Relaxed structures from a DFT study of these cases:
- an O vacancy near the interface of amorphous SiO2 on amorphous InGaZnO4
- an O vacancy with added NH near the interface of amorphous SiO2 on amorphous InGaZnO4

They can include metastable forms and reference structures, such as a clean host or a free molecule. Learned potentials proposed many of the starting structures, and made any amorphous part.

A periodic cell (Ga20HIn20NO149Si35Zn20, charge +3, net moment 1 μB), relaxed in r2SCAN:
246
Lattice="11 0 0 0 11 0 0 0 26.3236" pbc="T T T"
Si 9.32 10.107 0.09
O 7.63 9.989 0.158
O 4.699 10.271 0.214
O 6.732 1.912 0.429
O 9.748 0.568 0.537
O 1.565 7.469 0.529
O 4.657 3.773 0.61
Zn 0.473 5.79 0.566
Ga 6.287 0.172 0.716
Zn 8.828 2.174 0.658
O 2.16 2.51 0.746
O 2.021 10.399 0.825
In 5.437 5.817 0.924
O 9.562 6.003 1.011
O 10.018 9.052 1.143
O 6.674 7.491 1.173
In 8.67 7.583 1.904
Ga 0.941 8.776 1.852
Zn 3.038 3.899 1.95
In 1.879 1.021 2.191
O 9.084 3.229 2.246
O 1.099 4.762 2.201
O 6.088 10.858 2.5
Zn 4.611 9.444 2.566
O 4.334 5.462 2.689
O 2.724 8.496 2.814
Ga 10.739 3.655 2.892
O 10.975 7.53 3.08
O 6.049 2.92 3.187
O 0.732 10.278 3.178
O 3.513 10.977 3.299
O 0.513 2.073 3.399
O 3.194 2.588 3.443
Zn 7.885 2.542 3.554
Zn 3.707 7.054 3.71
O 8.214 8.612 3.675
Ga 5.59 4.588 3.783
Zn 7.43 10.341 3.83
O 7.058 5.702 3.92
Zn 0.852 5.971 3.854
In 5.035 1.276 3.951
Ga 2.281 9.857 4.127
O 5.164 8.32 4.19
O 8.583 0.86 4.272
O 10.405 4.589 4.518
In 10.681 0.631 4.679
Zn 6.873 7.493 4.811
In 10.019 8.238 4.798
O 2.45 6.211 4.938
Ga 2.562 2.258 5.143
O 6.205 10.98 5.252
O 1.786 0.607 5.424
In 8.447 5.013 5.37
O 4.824 4.674 5.467
O 7.357 3.203 5.59
O 2.688 9.063 5.706
O 10.556 9.897 5.837
O 4.282 1.968 5.912
O 8.643 7.026 5.873
Zn 5.052 9.412 5.873
O 0.248 7.066 6.14
Ga 3.17 4.997 6.232
O 10.139 1.897 6.332
O 1.889 3.605 6.264
Zn 10.891 3.707 6.321
In 7.948 1.254 6.376
Ga 1.971 7.557 6.492
Ga 5.681 3.536 6.706
O 6.219 8.02 6.832
In 2.015 10.532 7.247
O 9.462 4.818 7.306
O 3.194 6.439 7.41
Ga 10.031 6.673 7.508
O 4.291 10.235 7.495
Ga 4.536 1.06 7.625
O 6.184 1.883 7.607
O 8.101 10.542 7.586
O 6.564 4.932 7.698
Zn 9.991 9.89 7.698
O 4.036 3.958 7.919
Zn 5.327 6.588 7.862
Ga 7.505 8.799 7.909
O 1.666 8.644 8.196
O 2.79 1.302 8.296
Zn 10.418 1.712 8.332
O 9.22 8.146 8.325
O 0.347 0.024 8.483
O 8.541 2.252 8.469
Ga 2.454 3.104 8.489
Ga 7.992 4.072 8.597
O 0.615 3.278 8.754
O 0.418 6.169 8.773
O 4.413 7.685 9.322
Ga 6.914 1.439 9.386
In 2.297 6.977 9.41
O 6.817 9.016 9.635
In 4.777 9.69 9.589
O 5.104 0.752 9.668
Ga 10.818 4.688 9.67
Zn 4.971 4.198 9.845
O 8.986 4.903 9.942
O 6.696 3.247 9.985
Zn 0.965 9.627 9.958
O 3.218 3.128 10.292
O 6.302 5.917 10.537
O 3.54 5.71 10.693
O 2.912 10.09 10.678
In 3.124 1.134 10.812
O 10.292 10.235 10.769
O 7.722 0.657 10.886
In 8.357 9.504 10.934
Ga 4.914 6.953 10.979
O 1.419 8.023 11.125
O 0.602 4.979 11.318
Ga 7.98 5.794 11.26
O 9.866 2.524 11.395
Zn 2.477 4.338 11.597
Ga 10.533 0.829 11.685
O 8.969 7.28 11.696
In 7.849 2.635 11.782
O 1.266 1.437 11.854
O 4.775 8.416 12.094
In 0.169 6.876 12.356
O 5.783 2.499 12.515
O 7.75 4.575 12.632
Zn 10.783 3.779 12.655
In 2.707 8.912 12.735
O 3.615 1.007 12.923
O 7.587 9.385 12.893
O 9.914 0.02 13.31
Si 5.065 1.38 13.498
O 2.315 4.152 13.497
N 4.609 5.589 13.512
O 2.155 6.859 13.465
Zn 8.551 7.827 13.616
Ga 5.769 9.123 13.576
O 5.934 0.044 13.666
Zn 7.924 0.16 13.7
O 10.315 5.458 13.659
H 5.048 6.501 13.681
O 10.457 8.38 13.677
O 1.36 10.238 13.794
In 1.76 1.546 13.919
O 8.185 2.067 13.997
In 6.21 4.106 13.984
O 10.867 2.559 14.15
Si 2.913 5.549 14.078
Si 10.801 9.889 14.124
O 6.575 7.633 14.447
O 4.052 9.174 14.509
O 5.07 2.454 14.725
Si 9.454 2.496 14.962
Si 9.803 5.406 15.19
O 8.668 6.604 15.372
O 9.077 3.991 15.471
O 6.386 5.211 15.632
O 3.214 5.622 15.655
Si 7.025 6.662 15.695
O 10.283 10.032 15.657
O 2.384 1.832 15.794
Si 4.032 9.587 16.111
O 9.652 1.52 16.22
O 0.045 5.601 16.177
O 5.326 10.541 16.281
O 7.837 10.723 16.487
O 2.707 10.363 16.592
Si 9.439 10.979 16.668
Si 2.485 0.907 17.108
O 4.332 3.66 17.063
O 6.686 7.299 17.125
O 4.261 8.315 17.054
Si 3.513 5.038 17.151
Si 6.451 0.135 17.268
O 6.238 1.74 17.379
Si 0.526 5.451 17.711
O 2.032 4.849 17.788
Si 5.267 7.403 17.933
O 1.157 1.023 18.007
O 3.741 1.341 18.047
Si 4.905 2.469 17.987
O 4.451 6.016 18.045
O 9.906 10.725 18.176
O 0.516 6.953 18.31
O 10.501 4.502 18.524
O 6.397 10.497 18.748
Si 10.923 0.705 18.993
O 10.047 2.023 19.32
O 5.299 3.058 19.44
O 5.711 8.035 19.357
O 2.555 8.036 19.636
Si 10.304 3.533 19.808
Si 1.085 7.356 19.758
Si 5.808 9.567 19.932
O 0.454 0.018 20.339
O 4.274 9.911 20.333
O 3.107 4.081 20.443
O 0.104 8.41 20.49
O 1.227 6.015 20.64
O 0.643 3.483 20.704
Si 4.677 3.852 20.694
O 9.079 4.07 20.743
O 5.313 5.333 20.896
Si 3.288 8.762 20.897
Si 1.737 4.57 21.124
Si 0.601 9.733 21.297
O 6.656 9.745 21.287
O 4.047 7.613 21.767
O 2.137 9.494 21.764
O 4.9 3.003 22.049
Si 5.034 6.379 22.1
Si 8.789 3.942 22.325
O 6.488 6.961 22.471
O 7.485 3.043 22.596
O 10.738 9.951 22.622
O 1.917 4.676 22.723
Si 6.669 10.357 22.806
O 5.999 0.827 22.872
O 8.916 8.057 22.873
Si 6.048 2.421 23.017
O 10.121 3.373 23.046
O 8.553 5.401 23.079
O 8.241 10.603 23.143
Si 7.877 6.89 23.244
O 4.389 5.532 23.356
Si 9.409 9.529 23.389
Si 2.937 5.025 23.909
O 5.981 9.389 23.886
O 5.719 2.854 24.551
Si 10.58 3.399 24.597
O 0.748 2.317 24.842
O 2.985 3.668 24.816
O 2.375 6.305 24.755
O 7.615 6.95 24.862
O 9.746 9.527 24.97
O 2.84 9.064 25.102
O 3 0.892 25.184
O 10.907 4.905 25.176
Si 2.258 2.347 25.447
O 9.165 3.151 25.399
In 8.719 5.268 25.619
In 6.201 8.437 25.642
Si 2.768 7.546 25.716
Si 3.124 10.441 25.939
Si 5.942 3.218 26.102
O 4.325 7.276 26.203
O 6.886 4.553 26.3

A periodic cell (Ga20HIn20NO149Si35Zn20, charge +4), relaxed in r2SCAN:
246
Lattice="11 0 0 0 11 0 0 0 26.3236" pbc="T T T"
Si 9.303 10.079 0.112
O 7.617 9.952 0.169
O 4.719 10.239 0.157
O 6.726 1.876 0.429
O 1.557 7.446 0.532
O 9.725 0.539 0.574
O 4.655 3.734 0.598
Zn 0.451 5.772 0.584
Ga 6.277 0.138 0.731
Zn 8.818 2.153 0.654
O 2.174 2.475 0.749
O 2.051 10.364 0.831
In 5.407 5.782 0.908
O 9.533 5.992 1.002
O 6.6 7.486 1.189
O 9.995 9.019 1.163
In 8.599 7.561 1.868
Ga 0.953 8.737 1.859
Zn 3.031 3.85 1.964
In 1.898 0.981 2.198
O 9.054 3.206 2.247
O 1.077 4.712 2.196
O 6.081 10.778 2.512
Zn 4.636 9.365 2.625
O 4.326 5.401 2.688
O 2.782 8.445 2.833
Ga 10.72 3.602 2.889
O 0.025 7.482 3.077
O 6.031 2.841 3.195
O 0.757 10.222 3.169
O 3.528 10.919 3.32
O 0.463 1.998 3.352
O 3.162 2.528 3.463
Zn 7.873 2.473 3.544
Zn 3.712 6.977 3.739
O 8.19 8.543 3.675
Ga 5.574 4.516 3.787
O 7.039 5.635 3.946
Zn 0.858 5.903 3.85
Zn 7.42 10.274 3.865
In 5.043 1.196 3.993
Ga 2.288 9.809 4.144
O 8.57 0.804 4.29
O 5.191 8.214 4.282
O 10.402 4.522 4.527
In 10.679 0.585 4.673
In 10.006 8.171 4.757
O 2.44 6.148 4.949
Zn 6.876 7.408 4.89
Ga 2.593 2.202 5.189
O 6.184 10.864 5.289
O 1.78 0.555 5.43
In 8.439 4.935 5.386
O 4.798 4.575 5.458
O 7.339 3.134 5.596
O 2.707 9.001 5.719
O 8.601 6.973 5.84
O 10.593 9.825 5.781
O 4.3 1.871 5.937
Zn 5.03 9.294 5.973
O 0.197 7.014 6.122
O 1.908 3.545 6.317
Zn 10.907 3.662 6.333
Ga 3.197 4.978 6.293
In 7.94 1.217 6.39
O 10.141 1.845 6.351
Ga 1.926 7.496 6.469
Ga 5.667 3.491 6.732
O 6.259 7.931 6.945
O 9.476 4.779 7.299
In 2.056 10.476 7.26
O 3.046 6.397 7.444
Ga 10.047 6.62 7.543
O 8.2 10.51 7.535
O 6.182 1.818 7.642
Zn 10.065 9.802 7.634
O 4.314 10.126 7.583
Ga 4.558 0.951 7.673
O 6.621 4.887 7.674
O 4.044 3.899 7.903
Ga 7.544 8.831 7.919
O 1.583 8.634 8.195
O 2.795 1.237 8.259
Zn 10.392 1.657 8.346
O 9.243 8.113 8.31
Ga 2.425 3.031 8.423
Zn 5.704 6.588 8.373
O 8.539 2.218 8.499
O 0.337 10.988 8.49
Ga 7.996 4.027 8.607
O 0.585 3.228 8.762
O 0.398 6.139 8.798
Ga 6.868 1.437 9.437
In 2.312 6.95 9.387
O 4.38 7.61 9.495
O 6.879 9.068 9.636
O 5.091 0.68 9.721
Ga 10.798 4.653 9.666
Zn 4.877 4.111 9.811
In 4.8 9.585 9.809
O 8.966 4.907 9.935
Zn 0.939 9.608 9.941
O 6.659 3.265 9.96
O 3.165 3.047 10.234
O 6.284 6.072 10.39
O 3.478 5.557 10.576
O 2.827 10.107 10.713
O 10.348 10.307 10.822
O 7.736 0.682 10.914
In 3.143 1.116 10.89
In 8.413 9.526 10.942
O 1.381 8.013 11.072
Ga 7.928 5.854 11.199
O 0.531 4.967 11.341
Ga 4.791 6.724 11.319
O 9.814 2.536 11.409
Zn 2.368 4.261 11.504
O 8.933 7.334 11.671
Ga 10.599 0.892 11.78
In 7.784 2.696 11.819
O 1.287 1.606 11.914
O 4.783 8.567 12.009
O 5.745 2.53 12.4
In 0.147 6.916 12.356
Zn 10.593 3.852 12.637
O 7.649 4.662 12.584
In 2.693 8.967 12.724
O 7.597 9.463 12.89
O 3.618 1.074 12.991
N 4.631 5.878 13.147
O 9.903 0.054 13.335
O 2.467 4.182 13.43
O 2.121 6.897 13.409
Si 5.092 1.505 13.519
Ga 5.744 9.219 13.538
O 10.249 5.507 13.649
Zn 8.515 7.872 13.612
O 5.957 0.137 13.654
Zn 7.927 0.22 13.696
H 5.104 6.57 13.737
O 10.402 8.413 13.664
O 1.347 10.224 13.727
In 1.898 1.986 13.932
In 5.948 4.244 13.855
Si 3.045 5.647 13.93
O 8.214 2.1 13.997
O 10.851 2.674 14.132
Si 10.817 9.909 14.124
O 6.592 7.714 14.397
O 4.066 9.221 14.5
O 5.053 2.544 14.744
Si 9.455 2.553 14.982
Si 9.768 5.458 15.2
O 8.649 6.665 15.377
O 9.069 4.037 15.507
O 6.368 5.275 15.53
O 3.345 5.655 15.516
Si 7 6.716 15.652
O 10.321 10.056 15.664
O 2.204 2.02 15.9
Si 4.04 9.687 16.087
O 9.707 1.555 16.21
O 0.026 5.68 16.156
O 5.36 10.602 16.259
O 2.724 10.516 16.501
O 7.871 10.773 16.465
Si 9.474 0.013 16.658
O 4.416 3.753 17.042
Si 3.546 5.104 17.039
Si 2.469 1.01 17.121
O 6.633 7.372 17.064
O 4.218 8.444 17.081
Si 6.487 0.185 17.251
O 6.291 1.788 17.382
O 2.06 4.885 17.651
Si 0.556 5.494 17.67
Si 5.234 7.487 17.9
O 3.767 1.444 17.996
Si 4.962 2.543 17.953
O 4.412 6.104 17.98
O 1.207 1.023 18.118
O 9.923 10.762 18.173
O 0.58 6.982 18.3
O 10.547 4.542 18.505
O 6.423 10.53 18.726
Si 10.907 0.736 19.028
O 10.037 2.071 19.301
O 5.713 8.072 19.333
O 5.34 3.111 19.42
O 2.601 8.071 19.647
Si 10.315 3.58 19.789
Si 1.138 7.374 19.755
Si 5.837 9.6 19.91
O 4.315 9.956 20.346
O 0.371 0.053 20.4
O 3.111 4.053 20.417
O 0.149 8.422 20.489
O 1.284 6.027 20.627
O 0.645 3.5 20.691
Si 4.687 3.875 20.675
O 9.101 4.126 20.738
O 5.274 5.375 20.885
Si 3.319 8.811 20.907
Si 1.758 4.568 21.108
Si 0.61 9.746 21.311
O 6.703 9.754 21.261
O 2.162 9.563 21.748
O 4.061 7.666 21.798
O 4.929 3.025 22.03
Si 5.021 6.404 22.106
Si 8.806 3.959 22.317
O 6.487 6.956 22.477
O 7.509 3.047 22.573
O 1.929 4.656 22.709
O 10.773 9.905 22.663
O 6.027 0.832 22.84
Si 6.704 10.368 22.777
O 8.914 8.047 22.896
Si 6.072 2.428 22.994
O 10.133 3.379 23.041
O 8.551 5.398 23.114
O 8.275 10.606 23.135
Si 7.866 6.889 23.265
O 4.38 5.547 23.36
Si 9.423 9.511 23.406
Si 2.934 5.011 23.904
O 6.023 9.39 23.858
O 5.745 2.844 24.536
Si 10.584 3.38 24.593
O 0.753 2.303 24.846
O 2.988 3.651 24.811
O 2.343 6.278 24.752
O 7.588 6.948 24.882
O 9.74 9.52 24.99
O 2.828 9.039 25.089
O 2.998 0.869 25.177
O 10.893 4.886 25.19
Si 2.265 2.327 25.446
O 9.168 3.123 25.396
In 8.703 5.246 25.601
In 6.152 8.432 25.634
Si 2.748 7.522 25.703
Si 3.13 10.416 25.924
Si 5.946 3.186 26.094
O 4.306 7.242 26.178
O 6.886 4.524 26.314

A periodic cell (Ga20HIn20NO149Si35Zn20, charge +2), relaxed in r2SCAN:
246
Lattice="11 0 0 0 11 0 0 0 26.3236" pbc="T T T"
Si 9.314 10.108 0.114
O 4.722 10.289 0.121
O 7.622 9.989 0.183
O 6.722 1.913 0.432
O 9.758 0.568 0.519
O 1.547 7.489 0.518
Zn 8.833 2.168 0.616
O 4.644 3.772 0.598
Zn 0.46 5.8 0.554
Ga 6.272 0.174 0.721
O 2.159 2.521 0.736
O 2.06 10.422 0.827
In 5.399 5.818 0.916
O 9.553 6.028 0.994
O 6.627 7.496 1.16
O 10.001 9.049 1.17
In 8.621 7.58 1.873
Ga 0.913 8.758 1.866
Zn 3.014 3.894 1.965
In 1.888 1.029 2.188
O 9.057 3.284 2.175
O 1.084 4.768 2.185
O 6.044 10.826 2.494
Zn 4.605 9.413 2.636
O 4.297 5.449 2.684
Ga 10.706 3.66 2.847
O 2.711 8.482 2.821
O 10.974 7.522 3.09
O 5.988 2.891 3.166
O 0.71 10.261 3.172
O 0.462 2.063 3.329
O 3.5 10.958 3.331
O 3.141 2.556 3.446
Zn 7.845 2.568 3.444
O 8.152 8.569 3.646
Zn 3.668 7.028 3.734
Ga 5.551 4.56 3.779
Zn 0.836 5.955 3.847
Zn 7.441 10.329 3.79
O 7.009 5.683 3.911
In 5.026 1.244 3.995
Ga 2.252 9.85 4.13
O 8.544 0.901 4.168
O 5.123 8.283 4.243
O 10.377 4.595 4.48
In 10.63 0.639 4.612
Zn 6.842 7.467 4.832
In 9.963 8.23 4.768
O 2.41 6.186 4.962
Ga 2.524 2.211 5.159
In 8.414 4.991 5.35
O 6.236 10.933 5.254
O 1.692 0.57 5.429
O 4.764 4.59 5.446
O 7.318 3.203 5.556
O 2.607 9.059 5.712
O 10.132 9.98 5.769
O 4.209 1.856 5.918
O 8.614 6.998 5.859
Zn 5.06 9.394 5.915
O 0.206 7.145 6.142
O 1.853 3.584 6.248
In 7.931 1.235 6.268
O 10.113 1.909 6.269
Zn 10.87 3.716 6.268
Ga 3.15 4.97 6.268
Ga 1.949 7.537 6.496
Ga 5.655 3.526 6.717
O 6.215 8.006 6.879
O 9.462 4.82 7.274
In 2.042 10.52 7.276
O 3.177 6.445 7.412
O 6.16 1.846 7.511
Ga 9.982 6.694 7.483
O 4.266 10.15 7.536
Ga 4.538 0.975 7.675
O 6.55 4.949 7.655
Zn 9.917 9.951 7.681
O 7.926 10.683 7.791
O 4.007 3.939 7.899
Zn 5.344 6.594 8.006
Ga 7.45 8.839 7.956
O 1.647 8.646 8.219
O 2.785 1.274 8.309
Zn 10.442 1.736 8.27
O 9.191 8.212 8.281
O 0.308 0.018 8.439
O 8.573 2.255 8.382
Ga 2.458 3.069 8.515
Ga 7.953 4.039 8.543
O 0.622 3.284 8.782
O 0.36 6.2 8.764
Ga 7.027 1.209 9.15
In 2.291 6.966 9.397
O 4.421 7.567 9.485
O 5.148 0.644 9.618
Ga 10.771 4.709 9.636
O 6.84 8.911 9.696
O 6.669 3.137 9.796
In 4.793 9.572 9.771
Zn 4.966 4.129 9.9
O 8.928 4.89 9.89
Zn 0.962 9.617 9.952
O 3.235 3.08 10.303
O 3.365 5.605 10.612
O 7.75 0.554 10.739
O 6.204 5.767 10.66
O 2.864 10.117 10.72
In 3.181 1.124 10.905
In 8.428 9.475 10.903
O 10.369 10.239 10.859
O 1.415 8.001 11.117
Ga 7.934 5.726 11.268
Ga 4.756 6.722 11.289
O 9.773 2.419 11.381
O 0.436 4.941 11.356
In 7.72 2.54 11.528
Zn 2.291 4.27 11.532
O 8.924 7.23 11.693
Ga 10.625 0.84 11.785
O 1.31 1.567 11.916
O 4.772 8.556 11.988
In 0.14 6.899 12.352
O 5.891 2.56 12.495
Zn 10.233 3.897 12.594
O 8.032 4.398 12.592
In 2.699 8.943 12.733
O 7.623 9.447 12.839
O 3.655 1.215 13
N 4.503 6.031 13.141
O 9.941 0.086 13.399
Si 5.154 1.519 13.536
O 2.482 4.199 13.465
O 2.076 6.895 13.496
Ga 5.768 9.21 13.484
O 5.965 0.107 13.555
Zn 8.529 7.879 13.589
Zn 7.944 0.177 13.727
O 10.28 5.547 13.719
O 10.399 8.416 13.664
O 1.372 10.187 13.742
H 5.264 6.259 13.78
In 1.892 2.057 13.927
Si 3.021 5.654 14.001
O 10.85 2.75 14.1
Si 10.841 9.903 14.136
O 8.232 2.051 14.208
In 6.77 3.665 14.304
O 6.64 7.772 14.416
O 4.102 9.23 14.48
O 5.256 2.352 14.898
Si 9.57 2.524 15.05
Si 9.784 5.465 15.242
O 6.292 5.327 15.292
O 8.638 6.626 15.447
O 9.04 4.024 15.52
O 3.313 5.667 15.582
Si 6.989 6.716 15.615
O 10.363 10.027 15.692
O 2.142 2.029 15.901
Si 4.09 9.703 16.059
O 0.037 5.628 16.205
O 5.437 10.586 16.245
O 9.874 1.552 16.282
O 2.779 10.536 16.466
O 7.941 10.832 16.486
Si 9.552 0.006 16.69
Si 2.483 1.022 17.091
O 4.442 3.772 17.064
Si 3.542 5.096 17.088
O 6.602 7.263 17.063
O 4.245 8.455 17.058
Si 6.53 0.203 17.25
O 6.331 1.806 17.409
O 2.062 4.851 17.716
Si 0.568 5.471 17.718
Si 5.219 7.482 17.901
O 3.792 1.435 17.971
Si 4.968 2.539 17.953
O 4.371 6.123 18.032
O 1.265 0.967 18.149
O 9.973 10.727 18.209
O 0.581 6.976 18.311
O 10.538 4.533 18.538
O 6.456 10.541 18.722
Si 10.966 0.71 19.051
O 10.084 2.043 19.31
O 5.735 8.088 19.313
O 5.345 3.088 19.432
O 2.606 8.098 19.629
Si 10.324 3.551 19.809
Si 1.154 7.384 19.756
Si 5.858 9.613 19.903
O 4.331 9.965 20.33
O 0.387 0.046 20.447
O 3.119 4.03 20.433
O 0.167 8.416 20.512
O 1.322 6.031 20.611
O 0.652 3.509 20.713
Si 4.696 3.853 20.685
O 9.088 4.085 20.73
O 5.282 5.355 20.884
Si 3.339 8.82 20.892
Si 1.773 4.573 21.114
Si 0.633 9.737 21.345
O 6.716 9.771 21.254
O 4.079 7.659 21.762
O 2.191 9.553 21.76
O 4.934 3.011 22.043
Si 5.037 6.402 22.093
Si 8.806 3.957 22.317
O 6.503 6.957 22.445
O 7.51 3.049 22.586
O 1.937 4.693 22.709
O 10.813 9.873 22.707
Si 6.731 10.367 22.781
O 6.047 0.83 22.867
O 8.92 8.052 22.876
Si 6.077 2.425 23.015
O 10.147 3.397 23.024
O 8.558 5.409 23.072
O 8.307 10.613 23.11
Si 7.875 6.892 23.248
O 4.39 5.564 23.355
Si 9.434 9.507 23.414
O 6.055 9.377 23.847
Si 2.938 5.052 23.907
O 5.735 2.86 24.545
Si 10.574 3.42 24.588
O 2.36 6.334 24.735
O 0.744 2.337 24.834
O 2.982 3.694 24.81
O 7.593 6.944 24.859
O 9.716 9.489 25
O 2.821 9.087 25.085
O 2.991 0.916 25.159
O 10.905 4.916 25.176
O 9.14 3.158 25.348
Si 2.252 2.369 25.439
In 8.708 5.261 25.624
In 6.181 8.457 25.633
Si 2.748 7.572 25.705
Si 3.13 10.466 25.916
Si 5.937 3.221 26.103
O 4.302 7.29 26.189
O 6.872 4.56 26.308

A periodic cell (Ga20HIn20NO149Si35Zn20, charge +2), relaxed in r2SCAN:
246
Lattice="11 0 0 0 11 0 0 0 26.3236" pbc="T T T"
Si 9.331 10.109 0.103
O 4.742 10.287 0.103
O 7.639 9.982 0.208
O 6.726 1.895 0.433
O 9.79 0.572 0.456
Zn 0.482 5.794 0.516
O 1.571 7.488 0.53
Zn 8.842 2.157 0.586
O 4.65 3.763 0.579
Ga 6.28 0.16 0.743
O 2.152 2.518 0.723
O 2.088 10.419 0.84
In 5.421 5.806 0.904
O 9.583 6.039 0.963
O 6.649 7.482 1.154
O 10.034 9.066 1.165
In 8.656 7.59 1.837
Zn 3.024 3.887 1.944
Ga 0.924 8.777 1.866
O 9.061 3.272 2.141
In 1.898 1.037 2.193
O 1.087 4.767 2.163
O 6.04 10.798 2.515
O 4.309 5.44 2.669
Zn 4.606 9.409 2.686
Ga 10.691 3.667 2.826
O 2.731 8.49 2.841
O 10.974 7.565 3.111
O 5.981 2.861 3.155
O 0.721 10.286 3.175
O 0.481 2.09 3.345
O 3.167 2.551 3.426
Zn 7.852 2.582 3.429
O 3.51 10.961 3.368
O 8.146 8.571 3.603
Zn 3.678 7.006 3.709
Ga 5.552 4.53 3.77
Zn 0.815 5.962 3.787
Zn 7.454 10.341 3.814
O 7.032 5.63 3.873
In 5.049 1.227 4.029
Ga 2.25 9.861 4.145
O 8.539 0.912 4.169
O 5.128 8.25 4.309
O 10.332 4.643 4.434
In 10.616 0.663 4.612
Zn 6.849 7.426 4.701
In 9.904 8.252 4.779
O 2.39 6.203 4.931
Ga 2.52 2.231 5.127
O 6.248 10.915 5.314
O 1.687 0.596 5.436
O 4.78 4.636 5.439
In 8.372 4.985 5.412
O 7.293 3.18 5.534
O 2.552 9.076 5.74
O 10.062 10.015 5.785
O 4.202 1.857 5.936
O 8.512 7.022 5.868
Zn 5.128 9.344 5.982
O 10.101 1.965 6.238
O 1.829 3.607 6.162
Zn 10.876 3.758 6.171
O 0.118 7.192 6.159
In 7.938 1.253 6.291
Ga 3.144 4.977 6.276
Ga 1.884 7.505 6.362
Ga 5.644 3.543 6.729
O 6.15 8.036 7.159
O 9.523 4.845 7.287
In 2.013 10.586 7.276
O 2.862 6.4 7.45
Ga 9.921 6.728 7.507
O 4.234 10.177 7.55
O 6.175 1.898 7.584
O 6.704 4.875 7.608
Ga 4.573 1.003 7.674
Zn 9.937 9.991 7.713
O 3.987 4.005 7.79
O 7.904 10.738 7.895
Ga 7.449 8.916 8.085
Zn 10.496 1.832 8.216
Zn 5.808 6.468 8.29
O 9.172 8.259 8.322
O 1.59 8.785 8.276
O 0.305 0.112 8.433
O 2.845 1.315 8.422
O 8.604 2.245 8.412
Ga 2.567 3.139 8.544
Ga 7.995 3.989 8.627
O 0.738 3.322 8.828
O 0.26 6.312 8.858
Ga 7.092 1.216 9.235
In 2.163 7.092 9.319
O 4.277 7.402 9.549
O 5.179 0.643 9.647
Ga 10.839 4.723 9.623
In 4.726 9.552 9.608
O 6.773 8.981 9.832
O 6.784 3.146 9.95
O 9.028 4.834 9.936
Zn 0.97 9.682 9.97
O 6.584 6.175 10.248
O 3.316 3.192 10.371
O 2.938 10.07 10.736
O 7.815 0.581 10.847
In 3.269 1.095 10.808
Zn 5.176 3.719 10.805
O 10.393 10.261 10.884
Ga 5.194 6.96 11.097
In 8.42 9.532 11.05
Ga 8.09 5.782 11.238
O 1.506 7.981 11.15
O 0.584 4.956 11.325
O 9.85 2.507 11.406
In 7.823 2.514 11.74
Zn 2.018 3.708 11.681
O 9.059 7.272 11.727
Ga 10.628 0.88 11.754
O 1.357 1.657 11.839
O 4.517 5.369 11.869
O 4.874 8.449 12.103
O 5.748 2.457 12.331
In 0.268 6.866 12.386
Zn 10.46 3.867 12.639
O 7.695 4.528 12.553
In 2.776 8.898 12.746
O 3.627 1.056 12.952
O 7.714 9.383 13.045
N 4.67 5.357 13.332
O 9.963 0.083 13.375
O 2.257 6.737 13.415
O 5.98 0.052 13.531
Si 5.115 1.425 13.482
O 2.353 4.004 13.55
H 5.174 6.216 13.586
Zn 8.664 7.801 13.65
Ga 5.841 9.136 13.59
O 10.274 5.512 13.672
O 10.569 8.408 13.689
O 1.427 10.296 13.724
Zn 7.945 0.165 13.897
In 1.856 1.718 13.999
Si 3.004 5.418 14.024
O 8.18 2.119 14.061
O 10.859 2.63 14.103
Si 10.889 9.931 14.12
In 6.33 3.895 14.162
O 6.536 7.526 14.353
O 4.101 9.173 14.499
O 5.188 2.308 14.801
Si 9.5 2.532 14.983
Si 9.813 5.449 15.223
O 8.684 6.653 15.392
O 9.109 4.024 15.51
O 3.358 5.572 15.581
O 6.465 5.185 15.673
Si 7.017 6.66 15.656
O 10.404 10.056 15.676
O 2.122 1.924 15.954
Si 4.073 9.625 16.087
O 9.745 1.55 16.227
O 0.084 5.655 16.161
O 5.419 10.515 16.23
O 7.915 10.771 16.38
O 2.758 10.446 16.499
Si 9.524 0.002 16.651
O 6.666 7.392 17.038
O 4.388 3.66 17.078
Si 3.583 5.04 17.104
O 4.236 8.384 17.087
Si 6.526 0.134 17.22
Si 2.472 0.927 17.152
O 6.309 1.727 17.401
O 2.09 4.887 17.729
Si 0.586 5.483 17.69
Si 5.277 7.447 17.898
O 3.791 1.335 18.018
Si 4.959 2.456 17.976
O 4.493 6.045 17.994
O 1.25 0.862 18.2
O 9.898 10.738 18.181
O 0.57 6.984 18.293
O 10.555 4.531 18.494
O 6.51 10.449 18.68
Si 10.907 0.681 19.058
O 10.075 2.05 19.27
O 5.76 8.028 19.332
O 5.347 3.035 19.439
O 2.612 8.083 19.598
Si 1.162 7.37 19.737
Si 10.328 3.557 19.772
Si 5.892 9.565 19.89
O 4.362 9.939 20.283
O 3.122 3.985 20.429
O 0.261 0.018 20.471
O 0.178 8.389 20.509
O 1.343 6.008 20.574
O 0.653 3.498 20.679
Si 4.7 3.821 20.685
O 9.097 4.092 20.699
O 5.268 5.332 20.869
Si 3.348 8.816 20.852
Si 1.777 4.552 21.097
O 6.738 9.757 21.24
Si 0.624 9.715 21.343
O 4.07 7.653 21.738
O 2.203 9.588 21.692
O 4.942 2.991 22.047
Si 5.026 6.39 22.072
Si 8.816 3.952 22.287
O 6.493 6.942 22.422
O 7.524 3.033 22.548
O 1.931 4.694 22.693
O 10.854 9.8 22.739
Si 6.768 10.355 22.768
O 6.077 0.815 22.858
O 8.911 8.031 22.857
Si 6.1 2.411 23.007
O 10.159 3.395 22.992
O 8.553 5.397 23.043
O 8.35 10.602 23.073
Si 7.863 6.873 23.231
O 4.379 5.56 23.337
Si 9.445 9.472 23.409
O 6.107 9.362 23.838
Si 2.93 5.046 23.897
O 5.767 2.851 24.537
Si 10.576 3.412 24.56
O 2.365 6.328 24.739
O 0.745 2.327 24.809
O 2.98 3.684 24.793
O 7.583 6.917 24.843
O 9.69 9.44 24.999
O 2.832 9.083 25.088
O 2.994 0.908 25.156
O 10.916 4.904 25.151
O 9.137 3.153 25.31
Si 2.248 2.361 25.426
In 8.718 5.248 25.616
In 6.199 8.455 25.634
Si 2.764 7.567 25.708
Si 3.147 10.462 25.918
Si 5.95 3.205 26.1
O 4.32 7.282 26.181
O 6.889 4.54 26.315
